Relaxed structures from a DFT study of the I2 stacking fault on (0001) in a random wurtzite Al0.917B0.083N alloy

They can include metastable forms and reference structures, such as a clean host or a free molecule. Learned potentials proposed many of the starting structures, and made any amorphous part.

The alloy (Al66B6N72), relaxed in r2SCAN:
144
Lattice="9.1895 -5.3056 0 0 10.6112 0 0 1.7685 14.8119" pbc="T T T"
Al 4.648 6.16 0.237
Al 7.577 6.172 0.221
Al 3.102 -1.753 0.308
Al 6.091 -1.767 0.267
Al 9.173 -1.756 0.297
Al 1.514 0.881 0.294
Al 4.62 0.891 0.334
Al 7.64 0.932 0.263
Al 3.125 3.516 0.281
B 6.124 3.514 0.309
Al 9.138 3.514 0.291
Al 1.548 6.195 0.276
N 6.122 3.485 1.968
N 7.668 0.893 2.109
N 4.608 6.194 2.122
N 7.602 6.23 2.113
N 5.968 -1.665 2.209
N 9.143 -1.736 2.181
N 4.614 0.693 2.241
N 1.511 0.89 2.172
N 3.071 3.5 2.16
N 1.551 6.224 2.157
N 0.022 8.835 2.166
N 3.236 8.946 2.218
Al 9.156 -3.522 2.738
Al 6.155 1.718 2.748
Al 1.539 4.433 2.749
Al 4.625 4.401 2.678
Al 7.636 4.421 2.679
Al 3.1 7.11 2.744
B 4.598 -0.882 2.77
Al 7.601 -0.816 2.786
Al 3.083 1.709 2.759
Al 9.166 1.75 2.764
Al 6.085 7.132 2.757
Al 1.568 9.729 2.755
N 4.594 -0.891 4.405
N 9.164 -3.501 4.618
N 3.094 1.744 4.634
N 9.024 1.663 4.648
N 1.546 4.442 4.63
N 4.641 4.388 4.572
N 7.656 4.424 4.584
N 3.026 7.058 4.622
N 6.124 7.114 4.624
N 1.493 9.693 4.634
N 7.668 -0.66 4.701
N 6.32 1.678 4.677
Al 6.131 -1.693 5.166
Al 9.18 -1.709 5.212
Al 4.666 0.843 5.161
Al 1.513 0.879 5.204
B 7.734 0.922 5.24
Al 3.08 3.533 5.19
Al 6.168 3.492 5.21
Al 9.141 3.458 5.221
Al 4.587 6.18 5.194
Al 7.643 6.194 5.214
Al 3.079 8.849 5.158
Al 1.458 6.209 5.254
N 7.839 0.981 6.945
N 6.14 -1.735 7.045
N 3.081 8.858 7.046
N 4.629 0.841 7.061
N 1.497 0.858 7.08
N 9.182 3.337 7.12
N 0.016 3.544 7.082
N 3.049 3.548 7.067
N 6.123 3.519 7.076
N 4.56 6.185 7.07
N 7.634 6.169 7.104
N 1.389 6.318 7.162
Al 7.695 -0.817 7.605
Al 3.066 1.747 7.641
Al 6.2 1.733 7.614
B 0.021 7.091 7.629
Al 1.506 9.677 7.649
Al 9.167 -3.526 7.69
Al 4.604 -0.922 7.709
Al 4.592 4.409 7.667
Al 7.668 4.368 7.677
Al 1.521 4.473 7.677
Al 3.06 7.114 7.71
Al 6.085 7.105 7.682
N 0.013 7.08 9.319
N 7.665 -0.869 9.505
N 3.066 1.731 9.536
N 6.129 1.688 9.53
N 4.602 4.404 9.544
N 7.636 4.433 9.55
N 1.504 9.733 9.536
N 9.13 -3.502 9.589
N 4.591 -1.09 9.618
N 1.58 4.461 9.56
N 3.254 7.188 9.641
N 5.951 7.186 9.601
Al 4.61 2.623 10.139
Al 7.664 2.627 10.097
Al 0.009 5.335 10.085
Al 6.095 5.347 10.14
Al 1.563 7.958 10.101
B 4.639 7.982 10.148
Al 7.564 -2.608 10.193
Al 3.064 -0.056 10.151
Al 6.111 -0.098 10.177
Al 1.531 2.665 10.156
Al 9.164 5.324 10.169
Al 3.128 5.356 10.183
N 4.758 8.039 11.947
N 3.049 -0.001 12.025
N 4.618 2.62 12.031
N 7.646 2.616 12.008
N 1.506 2.667 12.046
N 0.004 5.324 11.99
N 6.131 5.3 11.995
N 1.546 7.955 11.994
N 7.478 -2.56 12.113
N 6.123 -0.206 12.079
N 3.112 5.329 12.072
N 9.147 5.339 12.061
B 6.112 -1.764 12.591
Al 9.13 -1.747 12.629
Al 4.61 0.83 12.626
Al 7.632 0.829 12.626
Al 3.079 3.528 12.649
Al 9.188 3.531 12.614
Al 1.544 6.189 12.632
Al 4.676 6.234 12.64
Al 3.135 8.832 12.585
Al 1.521 0.884 12.653
Al 6.125 3.564 12.651
Al 7.58 6.209 12.681
N 6.097 -1.755 14.282
N 9.156 -1.779 14.507
N 1.511 0.866 14.534
N 4.601 0.917 14.478
N 7.632 0.903 14.502
N 3.07 3.512 14.529
N 1.56 6.176 14.514
N 0.009 8.832 14.481
N 3.097 8.827 14.484
N 6.113 3.725 14.565
N 4.775 6.093 14.561
N 7.478 6.084 14.585

The alloy (Al66B6N72), relaxed in r2SCAN:
144
Lattice="9.1895 -5.3056 0 0 10.6112 0 1.5316 -0.8843 14.8109" pbc="T T T"
Al 4.652 6.156 0.239
Al 7.576 6.167 0.219
Al 6.09 -1.765 0.267
Al 9.174 -1.755 0.298
Al 3.099 -1.749 0.311
Al 1.513 0.874 0.294
Al 4.617 0.892 0.336
Al 7.637 0.934 0.263
Al 3.131 3.514 0.279
B 6.122 3.513 0.301
Al 9.136 3.513 0.289
Al 1.55 6.197 0.279
N 6.12 3.488 1.961
N 7.602 -4.383 2.111
N 7.666 0.893 2.109
N 4.609 6.193 2.124
N 3.233 -1.663 2.223
N 5.965 -1.665 2.209
N 9.142 -1.733 2.183
N 4.613 0.695 2.245
N 1.515 0.887 2.171
N 3.075 3.502 2.156
N 9.212 3.531 2.161
N 1.548 6.225 2.163
Al 9.159 -3.522 2.732
Al 6.156 1.723 2.746
Al 1.542 4.43 2.749
Al 4.625 4.402 2.68
Al 7.635 4.42 2.674
Al 3.1 7.111 2.746
Al 6.085 -3.479 2.757
Al 1.564 -0.882 2.76
B 4.598 -0.884 2.772
Al 7.597 -0.816 2.789
Al 3.082 1.715 2.76
Al 9.162 1.753 2.763
N 4.594 -0.893 4.412
N 6.129 -3.5 4.625
N 9.174 -3.5 4.611
N 9.014 1.669 4.647
N 3.095 1.76 4.635
N 1.551 4.436 4.633
N 4.643 4.394 4.571
N 7.655 4.422 4.573
N 3.024 7.058 4.628
N 1.485 9.694 4.638
N 7.661 -0.663 4.706
N 6.321 1.686 4.673
Al 4.667 0.852 5.143
Al 3.071 -1.759 5.16
Al 6.129 -1.703 5.181
Al 9.18 -1.711 5.21
Al 1.524 0.882 5.204
B 7.727 0.92 5.239
Al 3.093 3.546 5.213
Al 6.168 3.503 5.209
Al 9.131 3.463 5.236
Al 1.443 6.204 5.237
Al 4.59 6.181 5.198
Al 7.656 6.189 5.196
N 7.825 0.972 6.944
N 3.064 -1.748 7.049
N 4.637 0.861 7.028
N 6.134 -1.769 7.074
N 9.208 -1.767 7.08
N 1.534 0.865 7.079
N 9.156 3.349 7.148
N 6.126 3.54 7.074
N 3.084 3.584 7.108
N 4.557 6.198 7.075
N 7.674 6.159 7.073
N 1.345 6.306 7.128
Al 7.689 -0.84 7.617
Al 3.095 1.769 7.648
Al 6.198 1.751 7.591
B 9.176 1.773 7.624
Al 9.2 -3.537 7.674
Al 4.596 -0.891 7.675
Al 7.643 4.397 7.712
Al 1.516 4.477 7.676
Al 4.641 4.451 7.73
Al 6.127 7.039 7.685
Al 3 7.096 7.652
Al 1.494 9.688 7.667
N 9.138 1.765 9.307
N 7.645 -0.939 9.532
N 6.136 1.737 9.489
N 3.111 1.793 9.546
N 3.038 7.082 9.538
N 9.207 -3.532 9.557
N 4.585 -0.921 9.555
N 1.578 4.444 9.558
N 7.489 4.524 9.614
N 6.128 6.873 9.607
N 1.459 9.747 9.569
N 4.803 4.532 9.659
Al 6.127 -0.021 10.142
Al 9.177 0.005 10.095
Al 7.633 2.671 10.074
Al 1.469 7.949 10.096
Al 7.642 -2.739 10.178
Al 3.043 0 10.155
Al 1.557 2.665 10.151
Al 4.667 2.687 10.163
Al 3.134 5.324 10.17
B 6.18 5.326 10.151
Al 9.095 5.336 10.213
Al 4.599 7.9 10.153
N 7.671 2.633 11.944
N 3.023 0.006 12.044
N 6.139 -0.028 12.031
N 9.164 -0.015 12.007
N 1.544 2.66 12.039
N 3.106 5.313 12.046
N 6.3 5.391 11.95
N 1.471 7.972 12.009
N 4.583 7.956 12.027
N 7.655 -2.85 12.082
N 4.647 2.668 12.057
N 9.011 5.391 12.126
Al 6.14 -1.817 12.627
Al 9.164 -1.814 12.627
Al 4.599 0.87 12.647
Al 7.646 0.914 12.65
Al 3.089 3.536 12.647
Al 6.216 3.575 12.614
Al 1.532 6.181 12.613
Al 4.685 6.188 12.61
B 7.646 6.194 12.596
Al 3.038 8.828 12.63
Al 1.469 0.896 12.651
Al 9.11 3.544 12.663
N 7.63 -4.406 14.283
N 10.687 -4.437 14.522
N 6.131 -1.733 14.48
N 9.163 -1.745 14.503
N 4.598 0.857 14.526
N 6.311 3.438 14.543
N 3.098 3.523 14.525
N 1.539 6.179 14.48
N 4.637 6.179 14.501
N 3.035 8.818 14.518
N 7.64 1.074 14.562
N 9.009 3.425 14.571

The alloy (Al66B6N72), relaxed in r2SCAN:
144
Lattice="9.1895 -5.3056 0 0 10.6112 0 -1.5316 -0.8843 14.81" pbc="T T T"
Al 4.648 6.159 0.238
Al 7.577 6.166 0.221
Al 3.098 -1.753 0.31
Al 6.085 -1.768 0.268
Al 1.513 0.876 0.296
Al 4.614 0.888 0.335
Al 7.638 0.933 0.264
Al 3.126 3.519 0.279
B 6.122 3.512 0.308
Al 9.14 3.514 0.292
Al -0.015 3.551 0.297
Al 1.55 6.2 0.276
N 6.122 3.489 1.965
N 7.604 -4.382 2.115
N 7.667 0.895 2.111
N 4.609 6.195 2.123
N 3.236 -1.666 2.22
N 5.966 -1.664 2.212
N 4.614 0.692 2.244
N 1.513 0.885 2.174
N 3.072 3.502 2.156
N -0.045 3.572 2.179
N 1.551 6.227 2.158
N 0.024 8.838 2.166
Al 6.156 1.723 2.748
Al -0.03 1.786 2.737
Al 1.539 4.433 2.746
Al 4.624 4.402 2.677
Al 7.636 4.42 2.68
Al 3.1 7.11 2.747
Al 6.087 -3.479 2.758
Al 1.57 -0.885 2.762
B 4.597 -0.885 2.772
Al 7.603 -0.815 2.788
Al 3.082 1.712 2.756
Al -0.025 7.058 2.762
N 4.593 -0.895 4.412
N 6.132 -3.497 4.627
N 1.496 -0.926 4.641
N -0.013 1.812 4.619
N 3.095 1.751 4.629
N 1.547 4.439 4.623
N 4.639 4.392 4.57
N 7.653 4.422 4.582
N -0.171 6.974 4.645
N 3.024 7.053 4.624
N 7.672 -0.658 4.707
N 6.319 1.69 4.679
Al 4.667 0.848 5.148
Al 7.659 -4.42 5.202
Al 3.08 -1.774 5.172
Al 6.136 -1.692 5.17
Al 1.523 0.875 5.198
B 7.729 0.929 5.239
Al 3.08 3.539 5.193
Al 6.16 3.507 5.223
Al 0 3.602 5.228
Al 1.446 6.201 5.242
Al 4.592 6.18 5.192
Al -0.054 8.764 5.227
N 7.824 0.993 6.939
N 4.631 0.85 7.037
N 7.68 -4.448 7.081
N 3.083 -1.79 7.071
N 6.151 -1.736 7.052
N 1.524 0.84 7.069
N 0.041 3.556 7.111
N 3.05 3.557 7.073
N 6.098 3.555 7.101
N 4.569 6.197 7.066
N 1.351 6.3 7.137
N -0.024 8.644 7.129
Al 7.703 -0.805 7.609
Al 3.074 1.748 7.632
Al 6.187 1.759 7.599
B -0.013 7.084 7.618
Al 6.133 -3.529 7.651
Al 1.51 -0.951 7.65
Al 4.606 -0.906 7.69
Al 0.021 1.774 7.677
Al 4.559 4.448 7.708
Al 7.658 4.384 7.698
Al 1.55 4.489 7.724
Al 3.016 7.047 7.69
N -0.038 7.07 9.309
N 6.138 -3.533 9.54
N 1.519 -0.923 9.538
N 7.688 -0.851 9.514
N 3.069 1.746 9.521
N 6.107 1.764 9.499
N 4.58 -0.958 9.58
N 0.043 1.805 9.566
N 7.601 4.447 9.587
N 4.427 4.525 9.617
N 3.057 6.865 9.605
N 1.736 4.539 9.65
Al 7.671 -2.628 10.138
Al 6.117 -0.012 10.149
Al 7.646 2.646 10.099
Al 4.57 2.679 10.122
Al 0.057 5.343 10.099
B 3.112 5.326 10.148
Al 1.508 7.887 10.086
Al 4.571 -2.76 10.189
Al -0.009 0.01 10.163
Al 3.054 -0.024 10.152
Al 1.598 2.703 10.176
Al 6.038 5.336 10.211
N 7.662 -2.638 12.029
N -0.032 0.014 12.05
N 3.069 -0.026 12.039
N 6.099 -0.029 12.045
N 4.602 2.638 11.981
N 7.627 2.669 12.011
N 0.032 5.331 11.993
N 3.235 5.389 11.952
N 1.504 7.95 11.977
N 4.587 -2.862 12.088
N 1.581 2.681 12.067
N 5.952 5.39 12.125
Al 7.597 -4.404 12.647
Al 3.064 -1.825 12.611
Al 6.093 -1.824 12.642
Al 7.659 0.879 12.612
Al 0.017 3.553 12.629
Al 3.15 3.581 12.632
Al 1.614 6.188 12.584
B 4.58 6.19 12.599
Al -0.013 8.836 12.631
Al 1.536 0.882 12.654
Al 4.579 0.913 12.664
Al 6.059 3.542 12.664
N 4.566 6.201 14.286
N 7.624 -4.435 14.519
N 6.095 -1.75 14.513
N 3.061 -1.738 14.468
N 1.533 0.861 14.532
N 7.667 0.875 14.48
N 0.03 3.531 14.512
N 1.569 6.18 14.482
N -0.023 8.82 14.519
N 4.574 1.073 14.572
N 3.245 3.44 14.555
N 5.951 3.424 14.573

The alloy (Al66B6N72), relaxed in r2SCAN:
144
Lattice="9.1895 -5.3056 0 0 10.6112 0 1.5316 0.8843 14.81" pbc="T T T"
Al 4.66 6.163 0.243
Al 7.587 6.167 0.246
Al 6.104 -1.754 0.28
Al 9.185 -1.752 0.284
Al 3.112 -1.75 0.31
Al 1.516 0.874 0.305
Al 4.616 0.894 0.34
Al 7.642 0.94 0.271
Al 3.116 3.516 0.286
B 6.123 3.51 0.294
Al 9.142 3.515 0.299
Al 1.549 6.197 0.274
N 6.122 3.489 1.961
N 7.67 0.897 2.116
N 4.612 6.196 2.127
N 7.61 6.226 2.128
N 5.972 -1.658 2.215
N 9.148 -1.732 2.175
N 4.614 0.697 2.249
N 1.517 0.886 2.181
N 3.065 3.501 2.159
N 9.217 3.53 2.173
N 1.549 6.222 2.156
N 3.242 8.948 2.221
Al 9.164 -3.521 2.74
Al 4.624 4.4 2.673
Al 7.637 4.417 2.686
Al 3.099 7.11 2.742
B 4.602 -0.881 2.777
Al 7.604 -0.813 2.791
Al 3.082 1.714 2.768
Al 6.157 1.726 2.751
Al 9.169 1.751 2.772
Al 1.539 4.434 2.757
Al 6.09 7.135 2.756
Al 1.574 9.727 2.765
N 4.596 -0.89 4.415
N 9.172 -3.503 4.619
N 3.094 1.755 4.642
N 1.545 4.437 4.637
N 4.638 4.386 4.565
N 7.657 4.42 4.588
N 3.02 7.056 4.618
N 6.13 7.115 4.619
N 1.498 9.689 4.646
N 7.664 -0.659 4.707
N 6.323 1.69 4.682
N 9.023 1.665 4.658
Al 6.132 -1.7 5.178
Al 9.175 -1.713 5.213
Al 1.521 0.876 5.212
Al 4.669 0.853 5.156
B 7.729 0.926 5.243
Al 3.084 3.542 5.211
Al 6.163 3.508 5.223
Al 9.141 3.459 5.236
Al 4.59 6.179 5.173
Al 7.648 6.192 5.209
Al 3.085 8.841 5.169
Al 1.454 6.202 5.258
N 4.636 0.869 7.046
N 7.827 0.985 6.956
N 4.56 6.191 7.03
N 6.138 -1.76 7.063
N 9.188 -1.779 7.076
N 1.52 0.846 7.089
N 9.184 3.339 7.141
N 3.052 3.572 7.1
N 6.109 3.561 7.095
N 7.646 6.159 7.091
N 3.1 8.835 7.062
N 1.373 6.297 7.163
Al 7.685 -0.826 7.61
Al 6.196 1.776 7.609
B 9.2 1.774 7.645
Al 9.176 -3.548 7.678
Al 4.617 -0.886 7.691
Al 3.075 1.764 7.651
Al 7.67 4.379 7.7
Al 1.483 4.451 7.691
Al 4.585 4.47 7.712
Al 3.057 7.067 7.693
Al 6.082 7.054 7.685
Al 1.534 9.659 7.659
N 9.193 1.756 9.307
N 7.631 -0.885 9.503
N 3.071 1.784 9.535
N 6.125 1.811 9.502
N 1.573 9.679 9.537
N 9.154 -3.558 9.553
N 4.625 -0.893 9.566
N 1.488 4.394 9.565
N 7.658 4.444 9.574
N 4.578 4.623 9.613
N 3.231 6.962 9.597
N 5.943 6.97 9.597
Al 1.528 0.861 10.137
Al 4.611 0.891 10.124
Al 7.667 0.908 10.073
Al 9.192 3.512 10.077
Al 3.059 3.574 10.138
Al 6.098 3.596 10.137
Al 1.547 6.181 10.066
B 4.593 6.181 10.149
Al 3.119 8.785 10.143
Al 6.136 -1.825 10.158
Al 9.132 -1.793 10.164
Al 7.596 6.216 10.185
N 4.605 6.182 11.839
N 1.513 0.854 12.041
N 4.614 0.86 12.01
N 7.669 0.93 11.98
N 3.02 3.515 12.021
N 9.178 3.55 11.98
N 6.11 3.569 12.019
N 1.494 6.176 11.965
N 3.109 8.819 12.019
N 6.31 -1.86 12.067
N 9.009 -1.861 12.078
N 7.648 6.393 12.094
B 7.656 -2.635 12.62
Al 3.071 -0.021 12.63
Al 6.174 -0.026 12.596
Al 9.148 -0.028 12.607
Al 1.461 2.632 12.628
Al 4.585 2.642 12.629
Al 7.644 2.702 12.641
Al 3.069 5.313 12.551
Al 6.148 5.347 12.621
Al 4.668 7.928 12.583
Al 1.534 7.955 12.59
Al 9.128 5.322 12.65
N 7.656 -2.627 14.307
N 3.048 -0.023 14.525
N 6.144 0.039 14.463
N 9.173 0.031 14.492
N 1.502 2.635 14.511
N 4.596 2.628 14.519
N 3.105 5.306 14.462
N 4.636 7.941 14.483
N 1.539 7.954 14.468
N 7.641 2.839 14.564
N 6.284 5.211 14.551
N 9.013 5.197 14.571

The alloy (Al66B6N72), relaxed in r2SCAN:
144
Lattice="9.1895 -5.3056 0 0 10.6112 0 -1.5316 0.8843 14.8101" pbc="T T T"
Al 4.658 6.16 0.235
Al 7.586 6.161 0.241
Al 6.103 -1.771 0.267
Al 3.105 -1.742 0.323
Al 1.517 0.871 0.3
Al 4.618 0.89 0.344
Al 7.643 0.933 0.272
Al -0.009 3.545 0.303
Al 3.127 3.513 0.282
B 6.123 3.516 0.29
Al 9.134 3.516 0.284
Al 1.546 6.196 0.286
N 6.124 3.492 1.962
N 7.608 -4.386 2.126
N 7.67 0.894 2.117
N 4.612 6.195 2.121
N 3.237 -1.659 2.228
N 5.97 -1.664 2.209
N 1.516 0.886 2.177
N 3.071 3.5 2.157
N -0.045 3.569 2.189
N 1.547 6.221 2.165
N 0.023 8.836 2.163
N 4.613 0.697 2.252
Al 6.158 1.727 2.748
Al -0.027 1.781 2.744
Al 4.627 4.401 2.673
Al 7.636 4.417 2.687
Al 3.1 7.111 2.739
Al 6.089 -3.478 2.756
Al 1.568 -0.883 2.765
B 4.599 -0.88 2.776
Al 7.601 -0.816 2.792
Al 3.081 1.714 2.767
Al 1.541 4.431 2.757
Al -0.024 7.058 2.771
N 4.597 -0.889 4.413
N 6.131 -3.496 4.62
N -0.017 1.8 4.625
N 3.091 1.757 4.642
N 1.546 4.436 4.639
N 4.64 4.389 4.564
N 7.659 4.419 4.592
N 3.022 7.056 4.615
N 1.495 9.69 4.644
N 7.662 -0.659 4.709
N 6.325 1.691 4.681
N -0.168 6.97 4.658
Al 3.084 -1.769 5.161
Al 6.13 -1.699 5.179
Al 1.522 0.875 5.216
Al 4.669 0.856 5.15
B 7.727 0.923 5.242
Al 3.088 3.546 5.211
Al 6.161 3.509 5.223
Al -0.015 3.593 5.216
Al 4.589 6.18 5.176
Al 7.647 6.191 5.212
Al -0.046 8.763 5.238
Al 1.455 6.204 5.253
N 4.635 0.879 7.037
N 7.828 0.98 6.962
N 4.559 6.196 7.033
N 3.099 -1.773 7.051
N 6.129 -1.755 7.063
N 1.523 0.846 7.097
N -0.002 3.528 7.084
N 3.059 3.582 7.1
N 6.104 3.563 7.095
N 7.643 6.158 7.095
N 0.001 8.64 7.142
N 1.375 6.302 7.156
Al 7.676 -0.834 7.62
Al 3.079 1.776 7.648
Al 6.196 1.778 7.609
B 0.016 7.07 7.645
Al 4.606 -0.872 7.68
Al -0.015 1.755 7.678
Al 7.674 4.368 7.688
Al 1.49 4.461 7.681
Al 4.589 4.483 7.729
Al 3.056 7.077 7.69
Al 6.081 7.061 7.684
Al 1.541 9.655 7.666
N 0.009 7.04 9.313
N 4.596 -0.856 9.546
N 7.605 -0.917 9.523
N 3.074 1.812 9.53
N 6.129 1.81 9.501
N 1.504 4.412 9.547
N -0.041 1.738 9.555
N 7.671 4.409 9.55
N 4.589 4.656 9.647
N 3.236 6.981 9.594
N 5.943 6.98 9.598
N 1.591 9.668 9.551
Al 1.541 0.865 10.115
Al 4.606 0.921 10.131
Al 7.66 0.88 10.066
Al -0.032 3.52 10.132
Al 3.07 3.601 10.145
Al 6.104 3.594 10.14
Al 1.565 6.186 10.085
Al 0.019 8.795 10.068
Al 6.059 -1.821 10.161
Al 7.59 6.166 10.156
B 4.589 6.255 10.166
Al 3.143 8.783 10.175
N 4.589 6.38 11.902
N 1.547 0.846 12.002
N 4.601 0.928 12.026
N 7.65 0.857 11.967
N -0.047 3.509 12.023
N 3.051 3.566 12.022
N 6.111 3.561 12.018
N 1.536 6.188 11.997
N 0.041 8.8 11.971
N 3.247 -1.86 12.073
N 5.952 -1.862 12.068
N 7.629 6.162 12.05
Al 7.586 -2.676 12.637
B 4.594 -2.636 12.555
Al 3.105 -0.028 12.611
Al 6.094 -0.031 12.609
Al 1.524 2.633 12.62
Al 7.66 2.644 12.584
Al 0.001 5.293 12.607
Al 6.043 5.341 12.619
Al 3.12 5.353 12.597
Al 1.599 7.949 12.62
Al -0.001 10.578 12.611
Al 4.579 2.704 12.664
N 4.594 7.957 14.271
N 7.627 -2.672 14.517
N 3.077 0.032 14.474
N 6.113 0.021 14.495
N 1.536 2.624 14.513
N 7.667 2.643 14.464
N 3.24 5.211 14.536
N 0.034 5.294 14.502
N 1.566 7.958 14.509
N -0.019 10.584 14.511
N 4.579 2.837 14.577
N 5.94 5.204 14.552

The alloy (Al66B6N72), relaxed in r2SCAN:
144
Lattice="9.1895 -5.3056 0 0 10.6112 0 0 -1.7685 14.8096" pbc="T T T"
Al 4.645 6.174 0.235
Al 7.569 6.176 0.23
Al 6.091 -1.755 0.276
Al 9.174 -1.761 0.304
Al 3.102 -1.736 0.312
Al 1.511 0.879 0.298
Al 4.618 0.889 0.328
Al 7.645 0.938 0.273
Al 3.118 3.511 0.303
B 6.122 3.513 0.305
Al 9.138 3.52 0.296
Al 1.55 6.204 0.274
N 6.126 3.488 1.967
N 7.602 -4.381 2.118
N 7.672 0.895 2.118
N 4.607 6.2 2.121
N 3.238 -1.657 2.222
N 5.965 -1.658 2.214
N 9.142 -1.738 2.19
N 4.614 0.695 2.242
N 1.513 0.888 2.175
N 3.068 3.498 2.171
N 1.55 6.225 2.156
N 0.026 8.837 2.171
Al 9.159 -3.524 2.744
Al 6.158 1.724 2.748
Al 4.626 4.403 2.67
Al 7.637 4.42 2.682
Al 3.097 7.115 2.741
Al 6.085 -3.474 2.755
Al 1.57 -0.881 2.766
B 4.598 -0.879 2.775
Al 7.6 -0.814 2.794
Al 3.081 1.71 2.768
Al 9.168 1.752 2.772
Al 1.538 4.434 2.756
N 4.595 -0.888 4.417
N 6.13 -3.496 4.618
N 9.172 -3.507 4.623
N 1.498 -0.921 4.646
N 3.093 1.751 4.643
N 1.545 4.438 4.639
N 4.641 4.389 4.561
N 7.659 4.42 4.585
N 3.021 7.057 4.616
N 7.663 -0.66 4.712
N 6.324 1.688 4.678
N 9.024 1.662 4.658
Al 7.646 -4.422 5.209
Al 3.083 -1.771 5.169
Al 6.13 -1.7 5.179
Al 9.176 -1.715 5.215
Al 1.52 0.875 5.217
Al 4.671 0.856 5.157
B 7.727 0.925 5.243
Al 3.087 3.542 5.204
Al 6.163 3.505 5.216
Al 9.142 3.456 5.233
Al 4.589 6.18 5.174
Al 1.457 6.204 5.259
N 4.638 0.878 7.047
N 7.827 0.985 6.962
N 4.563 6.19 7.031
N 7.643 -4.459 7.091
N 3.097 -1.779 7.062
N 6.134 -1.757 7.065
N 1.517 0.845 7.098
N 9.188 3.331 7.134
N 0.003 3.522 7.084
N 3.061 3.572 7.091
N 6.11 3.556 7.084
N 1.381 6.298 7.164
Al 7.686 -0.826 7.607
Al 6.196 1.783 7.624
B 0.017 7.074 7.645
Al 6.084 -3.555 7.682
Al 9.168 -3.555 7.686
Al 1.53 -0.958 7.661
Al 4.607 -0.876 7.682
Al 3.074 1.769 7.65
Al 7.673 4.363 7.686
Al 1.498 4.453 7.68
Al 4.594 4.467 7.709
Al 3.067 7.067 7.706
N 0.014 7.046 9.311
N 1.56 -0.939 9.539
N 4.596 -0.865 9.547
N 7.632 -0.888 9.5
N 3.062 1.796 9.534
N 6.123 1.831 9.53
N 1.521 4.399 9.547
N 7.667 4.408 9.547
N 5.95 -3.631 9.595
N 9.125 -3.571 9.571
N 4.599 4.626 9.612
N 3.259 6.962 9.621
Al 3.111 -1.821 10.146
Al 6.101 -1.79 10.132
Al 9.164 -1.783 10.125
Al 1.52 0.861 10.123
Al 4.6 0.911 10.131
Al 7.666 0.902 10.072
Al 1.574 6.18 10.071
Al 0.001 8.793 10.085
Al 7.561 -4.458 10.169
Al 3.082 3.58 10.151
Al 6.108 3.624 10.177
B 4.647 6.164 10.161
N 4.755 6.11 11.888
N 3.081 -1.796 12.02
N 9.165 -1.804 12.014
N 6.135 -1.734 12.022
N 1.495 0.854 12.015
N 4.598 0.923 12.018
N 7.66 0.92 11.972
N 3.081 3.523 12.044
N 9.17 3.494 12.005
N 1.553 6.183 11.967
N 7.473 -4.52 12.073
N 6.121 3.742 12.085
Al 9.12 -5.337 12.609
Al 4.636 -2.703 12.57
Al 7.615 -2.693 12.631
Al 3.066 -0.013 12.623
Al 6.128 0.049 12.641
Al 1.531 2.635 12.622
Al 7.603 2.678 12.649
Al 0.005 5.303 12.583
Al 3.138 5.318 12.566
B 6.121 5.32 12.553
Al 1.534 7.94 12.619
Al 4.643 2.687 12.671
N 6.096 5.343 14.272
N 4.604 -2.624 14.447
N 9.15 -5.325 14.497
N 7.637 -2.629 14.51
N 3.066 -0.022 14.516
N 1.562 2.64 14.515
N 0.008 5.306 14.463
N 3.097 5.32 14.474
N 1.508 7.942 14.515
N 6.116 0.188 14.564
N 4.764 2.554 14.58
N 7.48 2.552 14.569
